Relaxed structures from a DFT study of gaseous MoCpCl(CO)2; name: dicarbonylchloro(cyclopentadienyl)molybdenum

They can include metastable forms and fragments. An ion may have rearranged or come apart. Learned potentials proposed many of the starting structures.

The cation of MoCpCl(CO)2 (7 C, 1 Cl, 5 H, 1 Mo and 2 O atoms, charge +1, doublet), relaxed in ωB97X-D3(BJ):
16
pbc="F F F"
Mo 0.02 -0.244 -0.913
C 0.38 1.342 0.691
C 0.419 0.057 1.317
C -0.877 -0.528 1.174
C -1.726 0.423 0.518
C -0.956 1.568 0.223
H 1.197 2.063 0.65
H 1.27 -0.381 1.839
H -1.194 -1.494 1.567
H -2.774 0.269 0.256
H -1.305 2.456 -0.307
Cl -0.802 -0.192 -2.984
C 0.491 -2.224 -0.709
O 0.728 -3.32 -0.572
C 2.015 0.016 -1.282
O 3.115 0.189 -1.468

The anion of MoCpCl(CO)2 (7 C, 1 Cl, 5 H, 1 Mo and 2 O atoms, charge -1, doublet), relaxed in ωB97X-D3(BJ):
16
pbc="F F F"
Mo 0.159 -0.311 -0.791
C 0.317 1.417 0.801
C 0.335 0.161 1.484
C -0.94 -0.452 1.286
C -1.737 0.421 0.497
C -0.959 1.577 0.197
H 1.14 2.13 0.755
H 1.158 -0.239 2.074
H -1.249 -1.422 1.676
H -2.745 0.22 0.134
H -1.272 2.408 -0.434
Cl -0.982 -0.07 -2.933
C 0.653 -2.169 -0.872
O 1.002 -3.287 -0.853
C 1.991 -0.21 -1.373
O 3.128 -0.174 -1.65
